Relaxed structures from a DFT study of an ordered monolayer of the amine C6H7N (R-NH2 → RNH2*, R = phenyl) on bare α-Al2O3(0001)

They can include metastable forms, forms that only their symmetry keeps from distorting, and reference structures, such as a clean host or a free molecule. Many lattices were held, and may come from another functional. Learned potentials proposed many of the starting structures, and made any amorphous part.

A slab (16 Al, 12 C, 14 H, 2 N and 24 O atoms), relaxed in rev-vdW-DF2 with the first 10 atoms held:
68
Lattice="2.6948 7.7793 0 -4.4914 1.5559 0 0 0 30" pbc="T T F"
Al -4.49 1.556 1
Al -0.897 4.668 1
O -1.574 0.59 1.137
O -3.192 2.625 1.137
O -0.621 3.009 1.137
O -2.472 5.258 1.137
O 0.401 5.737 1.137
O -1.519 7.677 1.137
Al -3.592 4.149 2.002
Al 0.001 7.261 2.002
Al -1.795 2.076 2.307
Al -2.694 6.741 2.305
O -0.213 1.622 3.301
O -2.191 3.669 3.301
O 0.614 4.041 3.306
O -1.117 6.286 3.292
O 1.402 6.782 3.291
O -0.282 8.716 3.293
Al -4.488 1.554 4.185
Al -0.898 4.669 4.196
Al 0.894 2.592 4.639
Al 0.01 7.26 4.624
O -1.384 0.489 5.496
O -3.362 2.529 5.525
O -0.634 3.209 5.534
O -2.287 5.141 5.523
O 0.214 5.63 5.488
O -1.508 7.882 5.488
Al -1.793 2.06 6.518
Al -2.69 6.742 6.474
Al -0.9 4.674 6.798
Al -1.782 9.326 6.765
O 0.645 4.251 7.629
O 1.582 6.658 7.62
O -2.97 1.135 7.685
O -0.399 1.49 7.704
O -1.274 6.198 7.713
O -2.008 3.572 7.805
Al 0.872 2.604 8.086
Al 0.034 7.258 8.055
H -2.416 7.098 9.333
H -0.93 3.138 9.426
H -1.351 0.505 9.64
N 0.02 3.121 9.883
H 0.288 4.113 9.956
N 0.603 7.651 10.01
H -3.236 2.422 10.436
C 1.925 5.63 10.416
H -0.098 8.234 10.48
H -1.444 5.428 10.853
C 1.156 6.677 10.928
C 0.07 2.491 11.178
C -3.7 2.863 11.327
C -2.031 6.24 11.29
H -1.07 4.012 12.183
C -0.51 3.088 12.3
C 0.924 6.754 12.303
C -3.554 2.3 12.593
H -2.964 1.396 12.716
C -2.251 6.319 12.666
H 0.313 7.554 12.713
C 1.463 5.803 13.169
H -1.834 5.572 13.347
C -0.356 2.525 13.565
C 0.377 1.348 13.717
H 1.266 5.879 14.242
H -0.807 3.012 14.434
H -3.98 2.455 14.704

A slab (16 Al, 12 C, 14 H, 2 N and 24 O atoms), relaxed in rev-vdW-DF2 with the first 10 atoms held:
68
Lattice="2.6948 7.7793 0 -4.4914 1.5559 0 0 0 30" pbc="T T F"
Al -4.49 1.556 1
Al -0.897 4.668 1
O -1.574 0.59 1.137
O -3.192 2.625 1.137
O -0.621 3.009 1.137
O -2.472 5.258 1.137
O 0.401 5.737 1.137
O -1.519 7.677 1.137
Al -3.592 4.149 2.002
Al 0.001 7.261 2.002
Al -1.798 2.07 2.304
Al -2.691 6.747 2.306
O -0.203 1.616 3.296
O -2.166 3.668 3.315
O 0.618 4.036 3.298
O -1.125 6.284 3.308
O 1.389 6.785 3.288
O -0.292 8.73 3.31
Al -0.87 4.679 4.229
Al 2.667 7.77 4.214
Al -3.575 4.139 4.545
Al -0.008 7.271 4.657
O -1.387 0.493 5.499
O 0.211 5.624 5.491
O -1.538 7.908 5.494
O -3.36 2.598 5.582
O -0.531 3.169 5.58
O -2.323 5.108 5.557
Al -1.793 2.029 6.595
Al 1.799 5.227 6.552
Al 2.675 7.746 6.842
Al -0.869 4.698 6.868
Al -3.589 4.139 7.252
O -1.269 6.24 7.647
O -2.976 1.101 7.665
O -0.38 1.509 7.712
O -2.013 3.562 7.68
O 0.658 4.244 7.677
O 1.539 6.677 7.705
Al -0.008 7.266 8.22
H -2.351 6.355 9.44
H -3.878 2.574 9.814
H -2.286 3.059 9.882
N 0.019 7.448 10.184
H 0.109 8.501 10.28
N -3.029 2.567 10.391
C -2.253 6.51 10.517
H 0.892 7.009 10.52
H 0.267 4.227 10.913
C -1.081 7.033 11.062
C 1.179 4.626 11.366
H -0.755 0.613 11.81
C -3.19 2.821 11.759
H -1.18 3.536 12.055
C 0.095 0.955 12.406
C -0.957 7.207 12.442
C -2.121 3.282 12.542
C 1.288 4.805 12.745
H -0.039 7.627 12.861
C -2.018 6.867 13.281
H 0.461 4.537 13.404
C -0.024 1.057 13.788
C -2.249 3.397 13.923
H -0.974 0.802 14.265
H -1.919 7.01 14.36
H -1.397 3.75 14.51
C -3.441 3.052 14.564
H -3.534 3.133 15.649

A slab (16 Al, 12 C, 14 H, 2 N and 24 O atoms), relaxed in rev-vdW-DF2 with the first 10 atoms held:
68
Lattice="2.6948 7.7793 0 -4.4914 1.5559 0 0 0 30" pbc="T T F"
Al -4.49 1.556 1
Al -0.897 4.668 1
O -1.574 0.59 1.137
O -3.192 2.625 1.137
O -0.621 3.009 1.137
O -2.472 5.258 1.137
O 0.401 5.737 1.137
O -1.519 7.677 1.137
Al -3.592 4.149 2.002
Al 0.001 7.261 2.002
Al -1.797 2.073 2.306
Al 1.797 5.188 2.307
O -0.218 1.619 3.299
O -2.193 3.668 3.289
O 0.615 4.048 3.286
O -1.111 6.294 3.301
O 1.403 6.785 3.303
O -0.284 8.712 3.306
Al 0 0.003 4.203
Al -0.895 4.665 4.176
Al -3.585 4.148 4.626
Al -0.004 7.263 4.64
O -3.379 2.52 5.506
O -0.609 3.221 5.487
O -2.284 5.161 5.478
O 0.245 5.634 5.51
O -1.526 7.898 5.539
O 1.289 8.258 5.538
Al -1.795 2.088 6.499
Al -2.686 6.731 6.51
Al -0.875 4.671 6.743
Al -0.013 0.015 6.809
O -2.008 3.584 7.616
O -1.281 6.192 7.62
O -2.974 1.182 7.726
O -0.404 1.549 7.688
O 0.627 4.249 7.71
O 1.577 6.701 7.815
Al -3.571 4.142 8.053
Al -0.035 7.286 8.1
H -0.861 4.096 9.366
H -3.074 2.478 9.527
H -1.813 7.872 9.459
N -1.014 7.347 9.902
N -3.334 3.386 9.979
H -1.368 6.38 9.968
H 0.25 1.713 10.439
C -1.058 4.149 10.439
H -1.354 0.576 10.495
C -2.327 3.816 10.918
H 0.9 4.842 10.907
C -0.607 7.819 11.205
C -0.075 4.583 11.326
C 0.69 8.299 11.376
H -2.464 7.343 12.179
C -2.593 3.93 12.284
C -1.452 7.717 12.313
C -1.562 0.876 12.649
H -3.58 3.689 12.67
C -0.335 4.688 12.694
H -0.542 1.223 12.788
C -1.604 4.364 13.167
H 0.436 5.032 13.388
C -1.004 8.068 13.585
C 0.298 8.536 13.758
H -1.835 4.448 14.233
H -1.678 7.973 14.441
H -2.03 1.028 14.751

A slab (24 Al, 12 C, 14 H, 2 N and 36 O atoms), relaxed in rev-vdW-DF2 with the first 15 atoms held:
88
Lattice="1.7966 12.4468 0 -4.4914 1.5559 0 0 0 30" pbc="T T F"
Al -4.49 1.556 1
Al -0.897 4.668 1
Al -1.796 9.335 1
O -1.574 0.59 1.137
O -3.192 2.625 1.137
O -0.621 3.009 1.137
O -2.472 5.258 1.137
O 0.401 5.737 1.137
O -1.519 7.677 1.137
O 1.121 8.369 1.137
O -0.498 10.404 1.137
O -2.417 12.344 1.137
Al -3.592 4.149 2.002
Al 0.001 7.261 2.002
Al -0.897 11.929 2.002
Al -1.791 2.083 2.308
Al -2.697 6.739 2.308
Al 0.898 9.849 2.302
O -0.226 1.608 3.306
O -2.2 3.668 3.298
O -3.884 5.599 3.294
O -1.117 6.293 3.294
O -3.1 8.341 3.287
O -0.288 8.734 3.306
O -1.999 10.954 3.295
O 0.531 11.447 3.321
O -1.177 13.371 3.306
Al -4.463 1.572 4.232
Al -0.902 4.67 4.204
Al -1.82 9.319 4.198
Al -0.88 11.92 4.547
Al -3.595 4.162 4.647
Al -0.009 7.256 4.642
O -3.393 2.513 5.508
O -0.631 3.217 5.5
O -2.293 5.169 5.508
O 0.211 5.631 5.505
O -1.529 7.898 5.487
O -3.184 9.826 5.486
O -0.673 10.375 5.573
O -2.326 12.498 5.593
O 0.369 12.887 5.571
Al -2.704 6.732 6.533
Al -1.789 2.119 6.555
Al 0.891 9.809 6.563
Al -0.895 4.688 6.804
Al -1.826 9.289 6.801
Al -4.475 1.587 6.88
Al -0.919 11.917 7.272
O -0.295 8.873 7.631
O -2.948 1.135 7.699
O -0.389 1.56 7.704
O -2.028 3.584 7.659
O 0.613 4.255 7.693
O -1.297 6.195 7.733
O -2.943 8.202 7.662
O -2.202 10.823 7.714
O 0.662 11.329 7.674
Al -3.585 4.173 8.096
Al 0.003 7.251 8.125
H -3.088 9.984 9.488
H 0.234 10.452 9.624
N 0.665 7.845 9.946
H -2.813 3.047 10.091
N -3.197 4.005 10.065
H -2.399 4.642 10.187
H -3.338 8.674 10.482
C -0.287 10.031 10.494
H -0.647 0.739 10.679
C -0.165 8.669 10.785
H -1.24 11.878 11.034
C 0.278 2.654 11.057
C -0.671 1.652 11.284
C -1.11 10.824 11.296
H -3.513 6.184 11.578
C 0.229 3.853 11.772
C -0.868 8.104 11.853
H -0.769 7.034 12.062
C -1.642 1.843 12.27
C -1.791 10.28 12.389
H -2.371 1.054 12.467
C -0.756 4.039 12.745
C -1.671 8.914 12.663
C -1.687 3.031 13.006
H -2.434 10.909 13.009
H -0.785 4.969 13.319
H -2.204 8.475 13.51
H -2.453 3.175 13.771

A slab (24 Al, 12 C, 14 H, 2 N and 36 O atoms), relaxed in rev-vdW-DF2 with the first 15 atoms held:
88
Lattice="2.6948 7.7793 0 -5.3896 6.2234 0 0 0 30" pbc="T T F"
Al -0.897 4.668 1
Al -5.389 6.224 1
Al -1.796 9.335 1
O -0.621 3.009 1.137
O -2.472 5.258 1.137
O 0.401 5.737 1.137
O -4.091 7.293 1.137
O -1.519 7.677 1.137
O 1.121 8.369 1.137
O -3.37 9.925 1.137
O -0.498 10.404 1.137
O -2.417 12.344 1.137
Al 0.899 2.594 2.002
Al -3.592 4.149 2.002
Al 0.001 7.261 2.002
Al -2.693 6.74 2.306
Al 0.895 9.854 2.306
Al -3.59 11.413 2.306
O -0.21 1.615 3.298
O -2.184 3.669 3.308
O 0.608 4.044 3.295
O -3.882 5.613 3.313
O -1.116 6.292 3.29
O 1.399 6.779 3.291
O -3.088 8.344 3.299
O -0.28 8.713 3.293
O -2.019 10.949 3.312
Al -0.898 4.69 4.205
Al 2.674 7.769 4.211
Al -1.776 9.323 4.216
Al 0.9 2.598 4.544
Al -3.592 4.15 4.65
Al 0 7.26 4.644
O -2.275 5.155 5.498
O 0.221 5.63 5.498
O -1.514 7.888 5.509
O 1.304 8.261 5.504
O -0.69 10.287 5.505
O -2.421 12.572 5.506
O -0.569 3.178 5.55
O -4.266 7.276 5.58
O -3.249 9.788 5.566
Al 1.797 5.213 6.546
Al 0.877 9.833 6.539
Al -2.657 6.733 6.555
Al -0.905 4.682 6.81
Al 2.678 7.762 6.834
Al -1.771 9.335 6.839
Al -4.481 8.791 7.275
O -2.042 3.563 7.641
O -0.407 1.526 7.686
O 0.624 4.232 7.654
O -3.86 5.799 7.656
O -1.276 6.191 7.708
O 1.563 6.669 7.72
O -2.903 8.225 7.697
O -0.266 8.906 7.721
O -2.181 10.878 7.671
Al -3.587 4.159 8.098
Al 0.007 7.26 8.149
H -1.948 2.364 9.545
H 0.766 4.788 9.494
N -3.674 4.352 10.092
H -1.219 6.815 10.144
H -3.801 5.368 10.204
N -0.257 7.189 10.171
H -1.891 11.706 10.344
C 1.031 5.123 10.51
H -0.306 8.148 10.54
C -1.853 2.761 10.563
H -3.191 9.59 10.9
C -2.634 3.845 10.978
C 0.597 6.353 11.008
H -0.255 1.428 11.089
C -3.527 10.551 11.305
C -0.885 2.255 11.433
C -2.431 4.433 12.229
C 0.985 6.788 12.278
H -3.051 5.28 12.538
C -3.121 10.979 12.573
C -0.691 2.82 12.695
H 0.638 7.753 12.657
C -1.456 3.919 13.088
C 1.828 5.99 13.056
H -2.458 10.359 13.182
H 0.078 2.425 13.364
H 2.134 6.335 14.047
H -1.292 4.384 14.062

A slab (24 Al, 12 C, 14 H, 2 N and 36 O atoms), relaxed in rev-vdW-DF2 with the first 15 atoms held:
88
Lattice="1.7966 12.4468 0 -4.4914 1.5559 0 0 0 30" pbc="T T F"
Al -4.49 1.556 1
Al -0.897 4.668 1
Al -1.796 9.335 1
O -1.574 0.59 1.137
O -3.192 2.625 1.137
O -0.621 3.009 1.137
O -2.472 5.258 1.137
O 0.401 5.737 1.137
O -1.519 7.677 1.137
O 1.121 8.369 1.137
O -0.498 10.404 1.137
O -2.417 12.344 1.137
Al -3.592 4.149 2.002
Al 0.001 7.261 2.002
Al -0.897 11.929 2.002
Al -1.797 2.069 2.303
Al -2.689 6.75 2.307
Al 0.896 9.851 2.308
O -0.203 1.619 3.296
O -2.164 3.668 3.322
O -3.873 5.591 3.306
O -1.125 6.276 3.306
O -3.098 8.336 3.298
O -0.291 8.71 3.293
O -2.014 10.96 3.294
O 0.494 11.453 3.287
O -1.186 13.402 3.305
Al -0.87 4.684 4.229
Al -1.8 9.338 4.204
Al 1.773 12.43 4.199
Al -3.576 4.139 4.547
Al -0.001 7.276 4.646
Al -0.906 11.923 4.644
O -1.389 0.492 5.487
O 0.201 5.624 5.505
O -1.528 7.886 5.498
O -3.19 9.837 5.505
O -0.683 10.297 5.506
O -2.427 12.566 5.487
O -3.368 2.595 5.573
O -0.528 3.166 5.599
O -2.331 5.107 5.572
Al 0.893 9.844 6.536
Al -1.805 2.03 6.568
Al -2.689 6.79 6.55
Al -1.788 9.356 6.805
Al 1.768 12.403 6.803
Al -0.887 4.7 6.877
Al -3.616 4.145 7.273
O -2.99 1.095 7.635
O -0.404 1.491 7.714
O -2.036 3.553 7.677
O -3.852 5.811 7.709
O -1.29 6.233 7.689
O -2.926 8.255 7.652
O -0.285 8.922 7.707
O -2.194 10.865 7.721
O 0.65 11.316 7.661
Al 0.008 7.282 8.1
Al -0.897 11.917 8.123
H -1.293 0.605 9.534
H -2.511 2.629 9.633
H 0.486 5.797 9.875
N 0.331 6.807 10.035
N -0.255 12.474 9.959
H -3.242 8.764 10.271
C -3.023 2.204 10.506
H 0.206 11.724 10.488
H -1.614 5.145 10.806
C -1.09 13.29 10.798
C -0.65 7.062 11.049
H -3.995 4.042 11.051
C -3.851 2.989 11.312
C -1.609 6.093 11.354
H 0.093 9.051 11.438
C -0.658 8.298 11.703
C -1.782 12.718 11.869
H -1.673 11.649 12.077
C -0.03 0.882 12.409
C -2.552 6.354 12.351
H -3.29 5.589 12.606
C -1.61 8.55 12.693
C -2.59 13.521 12.681
H -0.679 1.504 13.031
C -2.556 7.577 13.026
H -1.606 9.509 13.219
H 1.377 11.521 13.532
H -3.3 7.774 13.801

A slab (16 Al, 6 C, 7 H, 1 N and 24 O atoms), relaxed in rev-vdW-DF2 with the first 10 atoms held:
54
Lattice="2.6948 7.7793 0 -4.4914 1.5559 0 0 0 30" pbc="T T F"
Al -4.49 1.556 1
Al -0.897 4.668 1
O -1.574 0.59 1.137
O -3.192 2.625 1.137
O -0.621 3.009 1.137
O -2.472 5.258 1.137
O 0.401 5.737 1.137
O -1.519 7.677 1.137
Al -3.592 4.149 2.002
Al 0.001 7.261 2.002
Al -1.797 2.072 2.305
Al -2.692 6.745 2.306
O -0.206 1.62 3.293
O -2.172 3.67 3.317
O 0.618 4.039 3.303
O -1.123 6.281 3.306
O 1.39 6.782 3.287
O -0.291 8.726 3.302
Al -0.875 4.675 4.232
Al 2.673 7.771 4.198
Al -3.579 4.147 4.568
Al -0.008 7.263 4.647
O -1.388 0.493 5.483
O 0.205 5.625 5.504
O -1.535 7.894 5.484
O -3.371 2.582 5.557
O -0.553 3.178 5.569
O -2.315 5.124 5.563
Al -1.801 2.04 6.549
Al 1.802 5.212 6.557
Al 2.674 7.747 6.8
Al -0.877 4.705 6.871
Al 0.888 2.577 7.393
O -2.985 1.114 7.632
O -0.411 1.49 7.713
O -2.013 3.55 7.676
O 0.645 4.248 7.694
O -1.274 6.233 7.713
O 1.546 6.67 7.662
Al 0.013 7.283 8.159
H -1.247 0.548 9.63
H -2.332 2.64 9.745
N 0.64 7.784 10.001
H 1.036 6.996 10.529
C -2.903 2.226 10.585
C -0.174 8.632 10.839
H 0.76 2.563 11.184
C -3.693 3.046 11.393
C -0.932 8.075 11.872
H -0.902 6.996 12.051
C 0.054 0.951 12.447
C -1.711 8.909 12.681
H -0.565 1.598 13.073
H 2.199 6.922 13.5

A slab (16 Al, 6 C, 7 H, 1 N and 24 O atoms), relaxed in rev-vdW-DF2 with the first 10 atoms held:
54
Lattice="2.6948 7.7793 0 -4.4914 1.5559 0 0 0 30" pbc="T T F"
Al -4.49 1.556 1
Al -0.897 4.668 1
O -1.574 0.59 1.137
O -3.192 2.625 1.137
O -0.621 3.009 1.137
O -2.472 5.258 1.137
O 0.401 5.737 1.137
O -1.519 7.677 1.137
Al -3.592 4.149 2.002
Al 0.001 7.261 2.002
Al -1.794 2.078 2.305
Al -2.695 6.738 2.305
O -0.225 1.617 3.301
O -2.201 3.673 3.289
O 0.608 4.058 3.301
O -1.105 6.287 3.3
O 1.418 6.778 3.314
O -0.282 8.705 3.297
Al -4.472 1.563 4.209
Al -0.916 4.661 4.209
Al 0.896 2.604 4.643
Al 0.009 7.25 4.58
O -3.384 2.512 5.486
O -0.627 3.237 5.487
O -2.29 5.164 5.495
O 1.267 8.239 5.543
O 0.23 5.675 5.564
O -1.459 7.859 5.57
Al -1.796 2.115 6.523
Al -2.699 6.705 6.576
Al 0.007 0.033 6.818
Al -0.904 4.648 6.824
Al -0.011 7.272 7.468
O -0.403 1.564 7.636
O -2.972 1.172 7.718
O -2.048 3.571 7.651
O 0.612 4.222 7.71
O -1.302 6.176 7.704
O 1.581 6.681 7.684
Al 0.891 2.581 8.145
H -3.084 2.444 9.631
H 1.949 7.655 9.835
N -3.4 3.368 9.995
H -2.6 3.761 10.505
C -0.935 0.59 10.644
C -0.061 1.662 10.85
H -0.052 7.407 11.296
C 0.639 8.238 11.467
C -0.309 2.602 11.852
H 0.378 3.442 11.995
C -2.302 1.379 12.489
C -1.428 2.453 12.677
H -3.182 1.271 13.128
H -1.615 3.18 13.472

A slab (16 Al, 6 C, 7 H, 1 N and 24 O atoms), relaxed in rev-vdW-DF2 with the first 10 atoms held:
54
Lattice="2.6948 7.7793 0 -4.4914 1.5559 0 0 0 30" pbc="T T F"
Al -4.49 1.556 1
Al -0.897 4.668 1
O -1.574 0.59 1.137
O -3.192 2.625 1.137
O -0.621 3.009 1.137
O -2.472 5.258 1.137
O 0.401 5.737 1.137
O -1.519 7.677 1.137
Al -3.592 4.149 2.002
Al 0.001 7.261 2.002
Al -1.796 2.072 2.304
Al -2.693 6.744 2.305
O -0.208 1.62 3.294
O -2.176 3.67 3.315
O 0.617 4.038 3.303
O -1.121 6.282 3.302
O 1.392 6.781 3.288
O -0.289 8.724 3.3
Al -0.881 4.673 4.221
Al 2.679 7.773 4.194
Al -3.584 4.147 4.582
Al -0.005 7.261 4.643
O -1.388 0.491 5.485
O -3.372 2.568 5.549
O 0.207 5.622 5.501
O -1.53 7.89 5.484
O -0.569 3.184 5.563
O -2.312 5.128 5.555
Al -1.802 2.041 6.542
Al 1.802 5.209 6.545
Al 2.677 7.747 6.792
Al -0.882 4.699 6.852
Al 0.888 2.578 7.497
O -2.984 1.116 7.641
O -0.415 1.485 7.72
O -2.009 3.547 7.688
O 0.637 4.254 7.7
O -1.282 6.223 7.708
O 1.549 6.666 7.652
Al 0.009 7.275 8.136
H 1.45 8.196 9.708
H -2.357 2.53 9.844
N 0.607 7.671 10.012
H 0.947 6.832 10.497
C -2.938 2.092 10.664
C -0.211 8.49 10.871
H 0.722 2.408 11.333
C -3.736 2.882 11.495
C -0.981 7.896 11.873
H -0.952 6.811 12.012
C -0.004 0.748 12.517
C -1.772 8.698 12.7
H -0.631 1.373 13.157
H 2.125 6.681 13.492
